Relaxed crystal structures

MgCdO2 (Fd-3m), relaxed in r2SCAN:
{"group": "Fd-3m", "origin": 2, "cell": {"a": 8.947}, "sites": [["Cd", "16c", 0, 0, 0], ["Mg", "16d", 0.5, 0.5, 0.5], ["O", "32e", 0.2602, 0.2602, 0.2602]]}
